Relaxed structures from a DFT study of Li on W's site in W (Im-3m)

They can include metastable forms and reference structures, such as a clean host or a free molecule. Learned potentials proposed many of the starting structures, and made any amorphous part.

A periodic cell (LiW215), relaxed in r2SCAN:
216
Lattice="-9.507 9.507 9.507 9.507 -9.507 9.507 9.507 9.507 -9.507" pbc="T T T"
W 7.916 7.916 -7.916
W 6.343 6.343 -6.343
W 9.507 6.34 -6.34
W 6.34 9.507 -6.34
W 4.753 4.753 -4.753
W 7.923 4.756 -4.756
W 11.091 4.756 -4.756
W 4.756 7.923 -4.756
W 4.756 11.091 -4.756
W 7.924 7.924 -4.75
W 3.164 3.164 -3.164
W 6.335 3.169 -3.169
W 9.507 3.169 -3.169
W 12.679 3.169 -3.169
W 3.169 6.335 -3.169
W 6.338 6.338 -3.172
W 9.507 6.339 -3.17
W 3.169 9.507 -3.169
W 6.339 9.507 -3.17
W 3.169 12.679 -3.169
W 1.591 1.591 -1.591
W 4.757 1.583 -1.583
W 7.923 1.584 -1.584
W 11.091 1.584 -1.584
W 14.257 1.583 -1.583
W 1.583 4.757 -1.583
W 4.751 4.751 -1.584
W 7.922 4.753 -1.585
W 11.092 4.753 -1.585
W 1.584 7.923 -1.584
W 4.753 7.922 -1.585
W 7.923 7.923 -1.584
W 1.584 11.091 -1.584
W 4.753 11.092 -1.585
W 1.583 14.257 -1.583
Li 0 0 0
W 3.13 0 0
W 6.33 0 0
W 9.507 0 0
W 12.684 0 0
W 15.884 0 0
W 0 3.13 0
W 3.167 3.167 0
W 6.337 3.168 0
W 9.507 3.169 0
W 12.677 3.168 0
W 0 6.33 0
W 3.168 6.337 0
W 6.338 6.338 0
W 9.507 6.338 0
W 0 9.507 0
W 3.169 9.507 0
W 6.338 9.507 0
W 0 12.684 0
W 3.168 12.677 0
W 0 15.884 0
W 1.591 -1.591 1.591
W 4.757 -1.583 1.583
W 7.923 -1.584 1.584
W 11.091 -1.584 1.584
W 14.257 -1.583 1.583
W -1.591 1.591 1.591
W 1.591 1.591 1.591
W 4.757 1.583 1.583
W 7.923 1.584 1.584
W 11.091 1.584 1.584
W 14.257 1.583 1.583
W -1.583 4.757 1.583
W 1.583 4.757 1.583
W 4.751 4.751 1.584
W 7.922 4.753 1.585
W 11.092 4.753 1.585
W -1.584 7.923 1.584
W 1.584 7.923 1.584
W 4.753 7.922 1.585
W 7.923 7.923 1.584
W -1.584 11.091 1.584
W 1.584 11.091 1.584
W 4.753 11.092 1.585
W -1.583 14.257 1.583
W 1.583 14.257 1.583
W 0 0 3.13
W 3.164 -3.164 3.164
W 6.335 -3.169 3.169
W 9.507 -3.169 3.169
W 12.679 -3.169 3.169
W 3.167 0 3.167
W 6.337 0 3.168
W 9.507 0 3.169
W 12.677 0 3.168
W -3.164 3.164 3.164
W 0 3.167 3.167
W 3.164 3.164 3.164
W 6.335 3.169 3.169
W 9.507 3.169 3.169
W 12.679 3.169 3.169
W -3.169 6.335 3.169
W 0 6.337 3.168
W 3.169 6.335 3.169
W 6.338 6.338 3.172
W 9.507 6.339 3.17
W -3.169 9.507 3.169
W 0 9.507 3.169
W 3.169 9.507 3.169
W 6.339 9.507 3.17
W -3.169 12.679 3.169
W 0 12.677 3.168
W 3.169 12.679 3.169
W 7.924 7.924 4.75
W 4.753 -4.753 4.753
W 7.923 -4.756 4.756
W 11.091 -4.756 4.756
W 1.583 -1.583 4.757
W 4.751 -1.584 4.751
W 7.922 -1.585 4.753
W 11.092 -1.585 4.753
W -1.583 1.583 4.757
W 1.583 1.583 4.757
W 4.751 1.584 4.751
W 7.922 1.585 4.753
W 11.092 1.585 4.753
W -4.753 4.753 4.753
W -1.584 4.751 4.751
W 1.584 4.751 4.751
W 4.753 4.753 4.753
W 7.923 4.756 4.756
W 11.091 4.756 4.756
W -4.756 7.923 4.756
W -1.585 7.922 4.753
W 1.585 7.922 4.753
W 4.756 7.923 4.756
W -4.756 11.091 4.756
W -1.585 11.092 4.753
W 1.585 11.092 4.753
W 4.756 11.091 4.756
W 6.343 -6.343 6.343
W 9.507 -6.34 6.34
W 3.169 -3.169 6.335
W 6.338 -3.172 6.338
W 9.507 -3.17 6.339
W 0 0 6.33
W 3.168 0 6.337
W 6.338 0 6.338
W 9.507 0 6.338
W -3.169 3.169 6.335
W 0 3.168 6.337
W 3.169 3.169 6.335
W 6.338 3.172 6.338
W 9.507 3.17 6.339
W -6.343 6.343 6.343
W -3.172 6.338 6.338
W 0 6.338 6.338
W 3.172 6.338 6.338
W 6.343 6.343 6.343
W 9.507 6.34 6.34
W -6.34 9.507 6.34
W -3.17 9.507 6.339
W 0 9.507 6.338
W 3.17 9.507 6.339
W 6.34 9.507 6.34
W 7.916 -7.916 7.916
W 4.756 -4.756 7.923
W 7.924 -4.75 7.924
W 1.584 -1.584 7.923
W 4.753 -1.585 7.922
W 7.923 -1.584 7.923
W -1.584 1.584 7.923
W 1.584 1.584 7.923
W 4.753 1.585 7.922
W 7.923 1.584 7.923
W 7.924 4.75 7.924
W -4.756 4.756 7.923
W -1.585 4.753 7.922
W 1.585 4.753 7.922
W 4.756 4.756 7.923
W -7.916 7.916 7.916
W -4.75 7.924 7.924
W -1.584 7.923 7.923
W 1.584 7.923 7.923
W 4.75 7.924 7.924
W 7.916 7.916 7.916
W 6.34 -6.34 9.507
W 3.169 -3.169 9.507
W 6.339 -3.17 9.507
W 0 0 9.507
W 3.169 0 9.507
W 6.338 0 9.507
W -3.169 3.169 9.507
W 0 3.169 9.507
W 3.169 3.169 9.507
W 6.339 3.17 9.507
W -6.34 6.34 9.507
W -3.17 6.339 9.507
W 0 6.338 9.507
W 3.17 6.339 9.507
W 6.34 6.34 9.507
W 4.756 -4.756 11.091
W 1.584 -1.584 11.091
W 4.753 -1.585 11.092
W -1.584 1.584 11.091
W 1.584 1.584 11.091
W 4.753 1.585 11.092
W -4.756 4.756 11.091
W -1.585 4.753 11.092
W 1.585 4.753 11.092
W 4.756 4.756 11.091
W 3.169 -3.169 12.679
W 0 0 12.684
W 3.168 0 12.677
W -3.169 3.169 12.679
W 0 3.168 12.677
W 3.169 3.169 12.679
W 1.583 -1.583 14.257
W -1.583 1.583 14.257
W 1.583 1.583 14.257
W 0 0 15.884
